Relaxed structures from a DFT study of these cases:
- the reaction MoCl5 → MoCl4* + Cl* at a full inhibitor layer of (dimethylamino)trimethylsilane (bound by SiMe3(NMe2) + H* → SiC3H9* + C2H7N; 2.5 per nm²), less one molecule per cell, on amorphous HfO2 with 6.7 OH per nm²
- the reaction O-[C3H9Si]* + MoCl5 → O-MoCl4* + [C3H9Si]Cl at a full inhibitor layer of (dimethylamino)trimethylsilane (bound by SiMe3(NMe2) + H* → SiC3H9* + C2H7N; 2.5 per nm²), less one molecule per cell, on amorphous HfO2 with 6.7 OH per nm²
- MoCl5 adsorbed on a full inhibitor layer of (dimethylamino)trimethylsilane (bound by SiMe3(NMe2) + H* → SiC3H9* + C2H7N; 2.5 per nm²), less one molecule per cell, on amorphous HfO2 with 6.7 OH per nm²
- the reaction O-H* + MoCl5 → O-MoCl4* + HCl at a full inhibitor layer of (dimethylamino)trimethylsilane (bound by SiMe3(NMe2) + H* → SiC3H9* + C2H7N; 2.5 per nm²), less one molecule per cell, on amorphous HfO2 with 6.7 OH per nm²
- the reaction O-[C3H9Si]* + MoCl5 → O-MoCl4* + [C3H9Si]Cl at a full inhibitor layer of (dimethylamino)trimethylsilane (bound by SiMe3(NMe2) + H* → SiC3H9* + C2H7N; 2.5 per nm²) on amorphous HfO2 with 6.7 OH per nm²
- the reaction O-H* + MoCl5 → O-MoCl4* + HCl at a full inhibitor layer of (dimethylamino)trimethylsilane (bound by SiMe3(NMe2) + H* → SiC3H9* + C2H7N; 2.5 per nm²) on amorphous HfO2 with 6.7 OH per nm²
- MoCl5 adsorbed on a full inhibitor layer of (dimethylamino)trimethylsilane (bound by SiMe3(NMe2) + H* → SiC3H9* + C2H7N; 2.5 per nm²) on amorphous HfO2 with 6.7 OH per nm²
- the reaction MoCl5 → MoCl4* + Cl* at a full inhibitor layer of (dimethylamino)trimethylsilane (bound by SiMe3(NMe2) + H* → SiC3H9* + C2H7N; 2.5 per nm²) on amorphous HfO2 with 6.7 OH per nm²

They can include metastable forms and reference structures, such as a clean host or a free molecule. Learned potentials proposed many of the starting structures, and made any amorphous part.

A slab (C9Cl5H38Hf28MoO63Si3, net moment 1 μB), relaxed in r2SCAN+rVV10 with the first 49 atoms held:
147
Lattice="11.0452 0 0 -0.3012 10.8186 0 0 0 30" pbc="T T F"
H 3.936 6.808 6
O 4.147 7.473 6.655
H 0.503 1.544 7.021
H 2.618 3.776 7.005
O 1.034 0.885 7.479
O 1.971 3.436 7.627
H 6.892 8.544 7.691
O 1.544 9.102 7.87
O 9.528 8.735 8.066
Hf 3.057 7.979 8.209
H 4.377 10.627 8.22
O 2.018 6.307 8.3
O 4.565 9.685 8.312
O 6.901 8.257 8.61
Hf -0.088 9.996 8.559
O 10.165 4.413 8.75
Hf 2.333 1.742 8.914
O 4.261 1.958 8.916
Hf 1.026 4.792 8.981
H 6.879 6.044 8.958
O 9.872 0.572 9.287
O 6.962 5.309 9.578
O 7.571 2.533 9.751
Hf 8.725 8.243 9.782
O 1.72 0.124 9.932
Hf 5.617 9.168 10.042
O 1.548 3.061 10.13
Hf 8.717 4.309 10.109
O 3.958 7.954 10.117
Hf 5.618 2.347 10.356
O 9.403 6.454 10.389
O 10.53 9.066 10.431
O 5.564 0.263 10.567
Hf 8.797 1.012 10.78
O 7.66 9.826 10.836
O 0.983 5.385 10.872
O 5.046 4.194 10.951
O 6.887 7.56 10.973
O 9.74 2.813 11.216
Hf 6.206 5.764 11.69
O 1.466 8.172 11.661
Hf 0.733 10.249 11.7
Hf -0.152 6.857 11.828
Hf 0.517 3.438 11.92
O 7.726 4.499 11.956
O 4.279 2.079 12.061
O 6.846 1.814 12.203
Hf 3.387 7.977 12.179
O 5.192 9.052 12.168
O 9.966 0.186 12.266
O 0.99 1.488 12.348
O 4.173 6.125 12.347
Hf 5.181 0.311 12.647
O 10.287 5.043 12.6
O 2.782 10.193 12.57
Hf 4.038 3.953 12.815
O 9.402 8.104 12.798
Hf 7.375 8.69 12.754
O 2.065 4.011 13.152
O 6.742 6.89 13.474
O 6.713 10.462 13.488
Hf 7.479 3.152 13.583
O 5.807 4.327 13.593
O 0.438 9.907 13.734
O 0.379 6.877 13.925
Hf 10.781 1.066 14.003
O -0.063 3.157 14.208
O 2.991 8.1 14.245
O 8.849 1.748 14.325
O 4.498 0.016 14.552
Hf 10.234 5.153 14.586
Hf 10.134 8.61 14.746
O 3.856 2.787 14.805
O 8.29 4.699 14.843
Hf 2.255 10.079 14.758
O 6.455 1.882 14.892
H 5.742 4.901 14.947
O 7.931 8.762 14.863
O 1.562 1.232 15.058
Hf 1.873 3.34 15.108
O 3.208 5.221 15.148
Hf 7.885 0.161 15.162
Hf 7.444 6.677 15.388
Hf 1.901 6.813 15.38
O 9.606 10.531 15.395
O 9.484 6.844 15.634
O 0.753 5.028 15.828
Hf 4.831 1.464 15.924
O 5.842 5.344 15.867
O 0.983 8.639 15.874
O 3.104 10.799 16.679
O 6.673 0.322 16.85
Hf 4.176 4.877 16.933
O 6.79 7.5 17.061
H 10.614 2.488 17.179
O 2.587 3.412 17.16
O 2.894 6.593 17.223
H 0.512 1.009 17.396
O 5.165 2.99 17.395
H 2.575 10.754 17.481
H 6.09 3.122 17.632
H 6.139 7.058 17.62
C 0.21 1.94 17.881
H 2.94 7.164 18
H 8.026 8.903 18.098
H 9.167 10.276 18.09
H 8.297 2.398 18.318
Si 7.131 0.195 18.45
Si 1.652 2.966 18.473
Cl 10.598 7.551 18.52
H 7.78 4.705 18.562
H 0.386 5.04 18.565
O 4.952 5.61 18.616
C 8.272 9.86 18.564
H 10.633 1.688 18.744
H 4.985 9.504 19.013
C 7.698 1.87 19.067
H 8.108 6.326 19.157
H 4.853 0.366 19.333
C 1.015 4.508 19.278
H 2.784 0.949 19.423
H 6.878 2.518 19.376
C 7.685 5.357 19.434
Cl 2.296 8.984 19.391
C 5.355 10.449 19.41
H 1.83 5.173 19.575
H 8.503 9.682 19.618
C 2.694 2.006 19.677
H 3.697 2.43 19.734
H 8.338 1.743 19.946
Si 5.898 5.601 19.959
H 0.42 4.282 20.168
H 8.297 4.934 20.235
H 6.279 8.017 20.27
Mo 0.317 8.294 20.441
H 5.576 10.312 20.471
H 2.256 2.053 20.678
H 5.415 3.255 20.74
C 5.777 7.236 20.843
H 4.739 7.541 20.996
Cl -0.029 10.427 21.044
C 5.336 4.266 21.142
H 4.294 4.425 21.433
Cl 9.476 7.655 21.597
Cl 1.573 7.075 21.844
H 6.263 7.184 21.821
H 5.941 4.303 22.053

A slab (C9Cl5H38Hf28MoO63Si3, net moment 1 μB), relaxed in r2SCAN+rVV10 with the first 49 atoms held:
147
Lattice="11.0452 0 0 -0.3012 10.8186 0 0 0 30" pbc="T T F"
H 3.936 6.808 6
O 4.147 7.473 6.655
H 0.503 1.544 7.021
H 2.618 3.776 7.005
O 1.034 0.885 7.479
O 1.971 3.436 7.627
H 6.892 8.544 7.691
O 1.544 9.102 7.87
O 9.528 8.735 8.066
Hf 3.057 7.979 8.209
H 4.377 10.627 8.22
O 2.018 6.307 8.3
O 4.565 9.685 8.312
O 6.901 8.257 8.61
Hf -0.088 9.996 8.559
O 10.165 4.413 8.75
Hf 2.333 1.742 8.914
O 4.261 1.958 8.916
Hf 1.026 4.792 8.981
H 6.879 6.044 8.958
O 9.872 0.572 9.287
O 6.962 5.309 9.578
O 7.571 2.533 9.751
Hf 8.725 8.243 9.782
O 1.72 0.124 9.932
Hf 5.617 9.168 10.042
O 1.548 3.061 10.13
Hf 8.717 4.309 10.109
O 3.958 7.954 10.117
Hf 5.618 2.347 10.356
O 9.403 6.454 10.389
O 10.53 9.066 10.431
O 5.564 0.263 10.567
Hf 8.797 1.012 10.78
O 7.66 9.826 10.836
O 0.983 5.385 10.872
O 5.046 4.194 10.951
O 6.887 7.56 10.973
O 9.74 2.813 11.216
Hf 6.206 5.764 11.69
O 1.466 8.172 11.661
Hf 0.733 10.249 11.7
Hf -0.152 6.857 11.828
Hf 0.517 3.438 11.92
O 7.726 4.499 11.956
O 4.279 2.079 12.061
O 6.846 1.814 12.203
Hf 3.387 7.977 12.179
O 5.192 9.052 12.168
O 9.962 0.182 12.264
O 0.994 1.492 12.349
O 4.173 6.124 12.344
Hf 5.181 0.307 12.643
O 10.287 5.045 12.599
O 2.784 10.195 12.57
Hf 4.037 3.954 12.81
O 9.403 8.102 12.798
Hf 7.377 8.694 12.753
O 2.067 4.013 13.155
O 6.74 6.891 13.47
O 6.71 10.464 13.494
Hf 7.487 3.149 13.582
O 5.808 4.317 13.588
O 0.439 9.912 13.733
O 0.383 6.88 13.925
Hf 10.777 1.068 13.994
O -0.064 3.16 14.206
O 2.991 8.107 14.247
O 8.849 1.743 14.314
O 4.499 0.026 14.551
Hf 10.237 5.157 14.585
Hf 10.131 8.61 14.749
O 3.86 2.797 14.82
O 8.294 4.696 14.834
Hf 2.254 10.088 14.751
O 6.479 1.889 14.931
H 5.752 4.88 14.931
O 7.932 8.762 14.861
O 1.55 1.238 15.073
Hf 1.867 3.34 15.107
O 3.217 5.239 15.143
Hf 7.887 0.155 15.17
Hf 7.445 6.667 15.376
Hf 1.901 6.819 15.384
O 9.608 10.533 15.396
O 9.482 6.843 15.628
O 0.76 5.034 15.822
Hf 4.837 1.466 15.926
O 5.852 5.32 15.854
O 0.981 8.644 15.865
O 3.385 0.003 16.674
O 6.646 0.239 16.846
Hf 4.182 4.882 16.912
O 6.773 7.483 17.042
O 2.576 3.434 17.155
O 2.904 6.597 17.23
H 0.196 1.363 17.336
H 2.781 0.092 17.416
O 5.139 2.983 17.422
H 10.48 2.971 17.369
H 6.124 7.027 17.594
H 6.056 3.085 17.701
C 0.05 2.265 17.937
H 8.304 8.794 17.948
H 2.935 7.124 18.035
H 9.117 10.372 18.144
H 7.659 4.132 18.176
Si 6.668 10.615 18.427
Si 1.665 3.022 18.492
C 8.306 9.731 18.505
O 5.014 5.667 18.568
H 8.232 5.729 18.602
H 5.03 8.751 18.586
Cl 0.97 9.123 18.724
H 10.524 1.976 18.826
H 0.83 5.307 18.856
H 7.993 1.977 19.029
C 7.737 4.84 19.006
H 4.302 10.309 18.979
C 5.199 9.698 19.101
H 2.326 0.763 19.332
H 3.705 1.872 19.297
C 7.207 1.344 19.448
C 2.638 1.793 19.516
C 1.351 4.569 19.471
H 6.301 1.94 19.554
H 8.527 9.51 19.553
H 8.401 4.392 19.752
H 2.288 5.015 19.817
Si 6.099 5.381 19.765
H 6.961 7.684 20.12
H 5.32 9.498 20.167
H 0.742 4.354 20.353
H 7.526 1.065 20.458
H 4.919 3.288 20.458
H 2.501 1.975 20.584
C 6.483 6.924 20.741
Cl 10.084 7.067 20.738
Cl 2.719 7.691 20.806
Mo 0.619 8.565 20.922
C 5.367 4.145 20.96
Cl -0.23 10.661 21.148
H 5.586 7.36 21.187
H 4.576 4.634 21.537
H 7.164 6.676 21.562
H 6.109 3.769 21.669
Cl 0.96 8.635 23.186

A slab (C9Cl5H38Hf28MoO63Si3, net moment 1 μB), relaxed in r2SCAN+rVV10 with the first 49 atoms held:
147
Lattice="11.0452 0 0 -0.3012 10.8186 0 0 0 30" pbc="T T F"
H 3.936 6.808 6
O 4.147 7.473 6.655
H 0.503 1.544 7.021
H 2.618 3.776 7.005
O 1.034 0.885 7.479
O 1.971 3.436 7.627
H 6.892 8.544 7.691
O 1.544 9.102 7.87
O 9.528 8.735 8.066
Hf 3.057 7.979 8.209
H 4.377 10.627 8.22
O 2.018 6.307 8.3
O 4.565 9.685 8.312
O 6.901 8.257 8.61
Hf -0.088 9.996 8.559
O 10.165 4.413 8.75
Hf 2.333 1.742 8.914
O 4.261 1.958 8.916
Hf 1.026 4.792 8.981
H 6.879 6.044 8.958
O 9.872 0.572 9.287
O 6.962 5.309 9.578
O 7.571 2.533 9.751
Hf 8.725 8.243 9.782
O 1.72 0.124 9.932
Hf 5.617 9.168 10.042
O 1.548 3.061 10.13
Hf 8.717 4.309 10.109
O 3.958 7.954 10.117
Hf 5.618 2.347 10.356
O 9.403 6.454 10.389
O 10.53 9.066 10.431
O 5.564 0.263 10.567
Hf 8.797 1.012 10.78
O 7.66 9.826 10.836
O 0.983 5.385 10.872
O 5.046 4.194 10.951
O 6.887 7.56 10.973
O 9.74 2.813 11.216
Hf 6.206 5.764 11.69
O 1.466 8.172 11.661
Hf 0.733 10.249 11.7
Hf -0.152 6.857 11.828
Hf 0.517 3.438 11.92
O 7.726 4.499 11.956
O 4.279 2.079 12.061
O 6.846 1.814 12.203
Hf 3.387 7.977 12.179
O 5.192 9.052 12.168
O 9.962 0.182 12.264
O 0.992 1.49 12.347
O 4.169 6.122 12.342
Hf 5.183 0.307 12.644
O 10.283 5.046 12.589
O 2.782 10.196 12.569
Hf 4.035 3.959 12.805
O 9.399 8.101 12.804
Hf 7.372 8.682 12.76
O 2.068 4.007 13.152
O 6.736 6.882 13.469
O 6.716 10.46 13.497
Hf 7.483 3.149 13.583
O 5.804 4.313 13.585
O 0.436 9.909 13.731
O 0.397 6.881 13.916
Hf 10.773 1.067 13.992
O -0.068 3.161 14.196
O 2.994 8.108 14.249
O 8.848 1.743 14.319
O 4.498 0.008 14.555
Hf 10.241 5.159 14.572
Hf 10.132 8.608 14.748
Hf 2.248 10.089 14.746
O 8.296 4.696 14.835
O 6.48 1.884 14.925
O 3.86 2.811 14.863
H 5.715 4.92 14.918
O 7.915 8.745 14.88
O 1.547 1.237 15.061
Hf 1.861 3.345 15.109
O 3.206 5.235 15.138
Hf 7.88 0.158 15.173
Hf 7.47 6.641 15.387
Hf 1.908 6.814 15.387
O 9.599 10.525 15.393
O 9.504 6.838 15.614
O 0.754 5.044 15.807
O 5.822 5.348 15.842
Hf 4.843 1.452 15.928
O 0.982 8.646 15.873
O 3.341 0.043 16.681
O 6.583 0.212 16.821
Hf 4.176 4.844 16.919
H 10.411 2.729 16.999
O 2.479 3.493 17.171
O 2.937 6.584 17.237
O 6.983 7.313 17.167
H 2.665 0.286 17.321
H 0.213 1.216 17.354
O 5.047 2.925 17.451
H 4.821 8.639 17.553
H 6.269 6.913 17.68
C -0.054 2.195 17.76
H 8.394 8.952 17.942
H 5.847 2.968 17.984
H 3.036 7.105 18.041
H 7.572 3.668 18.247
Si 1.402 3.181 18.409
H 0.235 5.352 18.407
Si 6.383 10.361 18.356
H 8.828 10.628 18.385
H 8.275 5.252 18.486
C 5.001 9.122 18.513
H 10.315 2.033 18.607
O 5.058 5.544 18.583
C 8.144 9.795 18.586
Cl 0.828 9.066 18.718
H 4.088 9.647 18.805
C 7.715 4.458 18.991
C 0.764 4.756 19.155
H 2.755 1.269 19.278
H 5.205 8.355 19.258
H 5.346 1.283 19.521
C 6.354 0.873 19.625
H 7.073 1.696 19.594
H 1.57 5.363 19.57
H 8.314 9.49 19.623
C 2.299 2.174 19.692
H 8.36 4.05 19.775
Si 6.17 5.224 19.755
H 7.247 7.452 19.909
H 0.071 4.531 19.97
H 3.102 2.757 20.147
H 1.62 1.865 20.49
H 6.416 0.431 20.624
C 6.765 6.771 20.612
H 5.163 3.124 20.679
Cl 2.833 7.356 20.754
Mo 1.12 8.918 20.892
C 5.415 4.116 21.053
H 5.964 7.303 21.129
H 4.503 4.572 21.449
H 7.511 6.491 21.363
Cl 10.534 10.467 21.405
H 6.106 3.983 21.889
Cl 2.606 10.256 21.927
Cl -0.1 7.373 21.974

A slab (C9H38Hf28O63Si3), relaxed in r2SCAN+rVV10 with the first 49 atoms held:
141
Lattice="11.0452 0 0 -0.3012 10.8186 0 0 0 30" pbc="T T F"
H 3.936 6.808 6
O 4.147 7.473 6.655
H 0.503 1.544 7.021
H 2.618 3.776 7.005
O 1.034 0.885 7.479
O 1.971 3.436 7.627
H 6.892 8.544 7.691
O 1.544 9.102 7.87
O 9.528 8.735 8.066
Hf 3.057 7.979 8.209
H 4.377 10.627 8.22
O 2.018 6.307 8.3
O 4.565 9.685 8.312
O 6.901 8.257 8.61
Hf -0.088 9.996 8.559
O 10.165 4.413 8.75
Hf 2.333 1.742 8.914
O 4.261 1.958 8.916
Hf 1.026 4.792 8.981
H 6.879 6.044 8.958
O 9.872 0.572 9.287
O 6.962 5.309 9.578
O 7.571 2.533 9.751
Hf 8.725 8.243 9.782
O 1.72 0.124 9.932
Hf 5.617 9.168 10.042
O 1.548 3.061 10.13
Hf 8.717 4.309 10.109
O 3.958 7.954 10.117
Hf 5.618 2.347 10.356
O 9.403 6.454 10.389
O 10.53 9.066 10.431
O 5.564 0.263 10.567
Hf 8.797 1.012 10.78
O 7.66 9.826 10.836
O 0.983 5.385 10.872
O 5.046 4.194 10.951
O 6.887 7.56 10.973
O 9.74 2.813 11.216
Hf 6.206 5.764 11.69
O 1.466 8.172 11.661
Hf 0.733 10.249 11.7
Hf -0.152 6.857 11.828
Hf 0.517 3.438 11.92
O 7.726 4.499 11.956
O 4.279 2.079 12.061
O 6.846 1.814 12.203
Hf 3.387 7.977 12.179
O 5.192 9.052 12.168
O 9.961 0.182 12.265
O 0.993 1.492 12.349
O 4.172 6.122 12.346
Hf 5.175 0.304 12.643
O 10.288 5.044 12.597
O 2.785 10.195 12.567
Hf 4.037 3.957 12.811
O 9.404 8.103 12.799
Hf 7.379 8.695 12.753
O 2.068 4.003 13.154
O 6.738 6.892 13.468
O 6.707 10.463 13.494
Hf 7.49 3.144 13.582
O 5.809 4.311 13.587
O 0.44 9.914 13.733
O 0.384 6.883 13.921
Hf 10.777 1.069 13.994
O -0.067 3.161 14.205
O 2.995 8.108 14.244
O 8.85 1.739 14.312
O 4.497 0.022 14.555
Hf 10.236 5.16 14.582
O 8.294 4.695 14.829
Hf 10.137 8.611 14.752
Hf 2.249 10.082 14.759
O 6.483 1.886 14.939
O 3.863 2.801 14.853
H 5.763 4.862 14.928
O 7.934 8.763 14.86
O 1.545 1.241 15.081
Hf 1.861 3.343 15.11
O 3.215 5.235 15.132
Hf 7.89 0.149 15.169
Hf 7.442 6.663 15.373
Hf 1.899 6.828 15.381
O 9.611 10.533 15.398
O 9.48 6.842 15.624
O 0.761 5.043 15.816
Hf 4.844 1.455 15.932
O 5.86 5.299 15.854
O 0.987 8.645 15.87
O 3.375 0.001 16.683
O 6.653 0.217 16.848
Hf 4.18 4.862 16.895
O 6.753 7.484 17.028
O 2.54 3.454 17.168
O 2.922 6.593 17.215
H -0.01 1.633 17.264
H 2.738 0.153 17.387
O 5.106 2.958 17.45
H 10.371 3.281 17.406
H 6.118 7.009 17.581
H 6.008 3.047 17.779
C 10.952 2.508 17.917
H 8.327 8.772 17.94
H 3.033 7.131 18.002
H 7.638 4.136 18.107
H 9.126 10.357 18.098
Si 6.685 10.583 18.425
Si 1.58 3.116 18.488
O 5.009 5.672 18.546
C 8.333 9.712 18.491
H 8.236 5.706 18.597
H 5.079 8.697 18.598
H 10.379 2.197 18.797
H 0.908 5.444 18.921
H 4.318 10.254 18.938
H 7.952 1.978 18.997
C 7.724 4.81 18.964
C 5.219 9.656 19.097
H 1.995 0.765 19.239
H 3.473 1.738 19.336
C 7.206 1.316 19.444
C 2.392 1.753 19.49
C 1.403 4.665 19.505
H 8.588 9.496 19.533
H 6.282 1.878 19.579
H 8.38 4.332 19.696
Si 6.094 5.349 19.735
H 2.376 5.048 19.828
H 6.946 7.641 20.128
H 5.321 9.482 20.17
H 7.568 1.053 20.443
H 4.862 3.265 20.352
H 0.807 4.475 20.401
H 2.215 1.895 20.559
C 6.483 6.868 20.743
C 5.343 4.083 20.89
H 5.588 7.288 21.208
H 4.573 4.567 21.5
H 7.185 6.61 21.541
H 6.081 3.652 21.571

A slab (C9H38Hf28O63Si3), relaxed in r2SCAN+rVV10 with the first 49 atoms held:
141
Lattice="11.0452 0 0 -0.3012 10.8186 0 0 0 30" pbc="T T F"
H 3.936 6.808 6
O 4.147 7.473 6.655
H 0.503 1.544 7.021
H 2.618 3.776 7.005
O 1.034 0.885 7.479
O 1.971 3.436 7.627
H 6.892 8.544 7.691
O 1.544 9.102 7.87
O 9.528 8.735 8.066
Hf 3.057 7.979 8.209
H 4.377 10.627 8.22
O 2.018 6.307 8.3
O 4.565 9.685 8.312
O 6.901 8.257 8.61
Hf -0.088 9.996 8.559
O 10.165 4.413 8.75
Hf 2.333 1.742 8.914
O 4.261 1.958 8.916
Hf 1.026 4.792 8.981
H 6.879 6.044 8.958
O 9.872 0.572 9.287
O 6.962 5.309 9.578
O 7.571 2.533 9.751
Hf 8.725 8.243 9.782
O 1.72 0.124 9.932
Hf 5.617 9.168 10.042
O 1.548 3.061 10.13
Hf 8.717 4.309 10.109
O 3.958 7.954 10.117
Hf 5.618 2.347 10.356
O 9.403 6.454 10.389
O 10.53 9.066 10.431
O 5.564 0.263 10.567
Hf 8.797 1.012 10.78
O 7.66 9.826 10.836
O 0.983 5.385 10.872
O 5.046 4.194 10.951
O 6.887 7.56 10.973
O 9.74 2.813 11.216
Hf 6.206 5.764 11.69
O 1.466 8.172 11.661
Hf 0.733 10.249 11.7
Hf -0.152 6.857 11.828
Hf 0.517 3.438 11.92
O 7.726 4.499 11.956
O 4.279 2.079 12.061
O 6.846 1.814 12.203
Hf 3.387 7.977 12.179
O 5.192 9.052 12.168
O 9.967 0.182 12.263
O 0.997 1.496 12.35
O 4.183 6.126 12.35
Hf 5.171 0.303 12.64
O 10.288 5.047 12.603
O 2.786 10.195 12.567
Hf 7.385 8.704 12.745
Hf 4.04 3.955 12.815
O 9.404 8.108 12.794
O 2.069 4.016 13.152
O 6.755 6.888 13.472
O 6.712 10.471 13.472
Hf 7.49 3.149 13.58
O 5.809 4.308 13.603
O 0.442 9.914 13.732
O 0.37 6.89 13.931
Hf 10.792 1.074 13.998
O -0.055 3.167 14.214
O 2.993 8.104 14.239
O 8.862 1.751 14.295
O 4.51 0 14.557
Hf 10.226 5.164 14.59
O 3.856 2.779 14.812
O 8.294 4.68 14.832
Hf 10.136 8.608 14.752
O 7.927 8.781 14.85
Hf 2.25 10.076 14.758
O 6.493 1.877 14.953
H 5.792 4.798 14.999
Hf 7.902 0.163 15.141
O 1.56 1.24 15.077
Hf 1.871 3.359 15.112
O 3.216 5.228 15.148
Hf 7.397 6.67 15.366
Hf 1.908 6.822 15.385
O 9.615 10.538 15.397
O 9.437 6.849 15.624
O 0.754 5.051 15.826
Hf 4.826 1.463 15.913
O 5.895 5.249 15.912
O 0.984 8.644 15.87
O 3.086 10.81 16.687
O 6.703 0.14 16.843
H 6.356 8.529 16.839
Hf 4.189 4.885 16.949
O 6.474 7.576 16.881
O 2.569 3.469 17.167
O 2.949 6.639 17.203
H 10.469 2.919 17.261
H 2.75 0.131 17.393
H 0.276 1.368 17.365
O 5.134 2.94 17.416
H 6.053 3.07 17.676
C 0.052 2.293 17.904
H 7.571 4.509 18.008
H 3.038 7.163 18.001
H 9.154 10.132 18.113
H 8.129 8.687 18.175
H 8.251 2.171 18.44
Si 1.587 3.183 18.487
Si 6.801 10.792 18.457
H 0.635 5.457 18.606
H 8.081 6.097 18.551
C 8.289 9.676 18.607
O 4.793 5.47 18.74
H 10.496 2.03 18.779
C 7.67 5.143 18.893
H 4.898 9.263 18.907
C 7.611 1.634 19.145
H 4.788 0.137 19.215
H 2.648 1.079 19.329
C 1.14 4.791 19.308
C 5.269 10.2 19.328
H 6.761 2.268 19.394
H 8.413 4.677 19.546
C 2.513 2.101 19.691
H 2.029 5.3 19.69
H 8.549 9.545 19.661
Si 6.045 5.47 19.789
H 3.503 2.517 19.892
H 6.518 7.881 19.938
H 8.186 1.505 20.066
H 0.47 4.611 20.153
H 5.439 10.052 20.396
H 1.977 2.038 20.641
H 5.464 3.2 20.704
C 6.233 7.11 20.653
C 5.705 4.183 21.11
H 5.311 7.423 21.15
H 7.018 7.05 21.412
H 4.85 4.501 21.713
H 6.558 4.064 21.783

A slab (C9Cl5H38Hf28MoO63Si3, net moment 1 μB), relaxed in r2SCAN+rVV10 with the first 49 atoms held:
147
Lattice="11.0452 0 0 -0.3012 10.8186 0 0 0 30" pbc="T T F"
H 3.936 6.808 6
O 4.147 7.473 6.655
H 0.503 1.544 7.021
H 2.618 3.776 7.005
O 1.034 0.885 7.479
O 1.971 3.436 7.627
H 6.892 8.544 7.691
O 1.544 9.102 7.87
O 9.528 8.735 8.066
Hf 3.057 7.979 8.209
H 4.377 10.627 8.22
O 2.018 6.307 8.3
O 4.565 9.685 8.312
O 6.901 8.257 8.61
Hf -0.088 9.996 8.559
O 10.165 4.413 8.75
Hf 2.333 1.742 8.914
O 4.261 1.958 8.916
Hf 1.026 4.792 8.981
H 6.879 6.044 8.958
O 9.872 0.572 9.287
O 6.962 5.309 9.578
O 7.571 2.533 9.751
Hf 8.725 8.243 9.782
O 1.72 0.124 9.932
Hf 5.617 9.168 10.042
O 1.548 3.061 10.13
Hf 8.717 4.309 10.109
O 3.958 7.954 10.117
Hf 5.618 2.347 10.356
O 9.403 6.454 10.389
O 10.53 9.066 10.431
O 5.564 0.263 10.567
Hf 8.797 1.012 10.78
O 7.66 9.826 10.836
O 0.983 5.385 10.872
O 5.046 4.194 10.951
O 6.887 7.56 10.973
O 9.74 2.813 11.216
Hf 6.206 5.764 11.69
O 1.466 8.172 11.661
Hf 0.733 10.249 11.7
Hf -0.152 6.857 11.828
Hf 0.517 3.438 11.92
O 7.726 4.499 11.956
O 4.279 2.079 12.061
O 6.846 1.814 12.203
Hf 3.387 7.977 12.179
O 5.192 9.052 12.168
O 9.962 0.199 12.232
O 1 1.496 12.339
O 4.185 6.137 12.37
O 10.258 5.054 12.573
O 2.783 10.186 12.572
Hf 5.216 0.324 12.676
Hf 4.034 3.942 12.82
O 9.378 8.11 12.825
Hf 7.364 8.692 12.786
O 2.051 4.096 13.155
O 6.791 6.837 13.468
Hf 7.403 3.155 13.606
O 6.73 10.442 13.598
O 5.768 4.353 13.668
O 0.428 9.879 13.704
Hf 10.711 1.078 13.949
O 0.392 6.853 13.906
O -0.089 3.165 14.131
O 2.987 8.082 14.253
O 8.789 1.799 14.457
Hf 10.235 5.139 14.55
O 4.471 0.015 14.563
O 3.752 2.734 14.657
Hf 2.223 10.078 14.71
O 8.254 4.72 14.842
Hf 10.13 8.6 14.751
O 6.374 1.849 14.878
O 1.477 1.212 15.034
O 7.813 8.631 14.962
Hf 1.84 3.307 15.062
O 9.517 10.487 15.134
H 5.415 5.409 15.22
Hf 7.815 0.205 15.333
O 3.187 5.178 15.308
Hf 7.484 6.616 15.35
Hf 1.885 6.815 15.371
O 9.507 6.803 15.593
O 0.74 5.011 15.804
Hf 4.704 1.508 15.919
O 0.941 8.615 15.861
O 5.676 5.807 16.094
H 10.397 2.85 16.508
O 3.247 0.015 16.63
H 6.223 3.502 16.823
O 6.34 0.451 16.946
H 10.9 1.233 17.04
O 5.306 3.277 17.019
Hf 4.006 4.91 17.144
O 2.567 3.23 17.166
H 2.55 0.206 17.264
C 10.798 2.276 17.343
O 2.852 6.729 17.268
H 7.757 8.295 17.537
O 7.648 7.284 17.55
Cl 8.552 10.013 17.648
H 4.093 9.305 17.932
H 2.83 7.316 18.028
H 10.028 2.3 18.124
Si 1.28 2.912 18.224
Cl 8.255 4.593 18.226
H 0.392 5.129 18.254
H 5.599 8.45 18.277
H 3.858 1.579 18.494
Si 6.02 0.136 18.561
Cl 10.508 7.596 18.604
C 4.948 9.257 18.612
C 0.856 4.516 19.026
H 1.733 0.564 19.051
C 4.707 1.35 19.134
O 4.185 5.08 19.111
Mo 8.615 6.641 19.136
H 5.165 2.301 19.41
H 1.718 5.057 19.41
C 1.526 1.548 19.479
H 7.849 1.453 19.543
H 4.584 9.013 19.611
H 0.145 4.371 19.838
C 7.311 0.551 19.856
H 4.285 0.902 20.039
H 0.549 1.464 19.968
H 7.749 10.606 20.071
H 2.264 1.749 20.246
Cl 7.235 7.841 20.421
H 6.676 4.55 20.484
H 6.776 0.806 20.777
Si 4.263 5.118 20.754
H 2.81 7.122 20.961
Cl 9.369 5.655 21.086
H 4.512 7.581 21.075
C 5.981 4.628 21.32
H 3.438 2.878 21.421
H 2.065 3.999 21.387
C 3.785 6.822 21.358
C 3.126 3.905 21.614
H 5.956 3.644 21.795
H 6.408 5.329 22.039
H 3.707 6.828 22.449
H 3.249 4.075 22.688
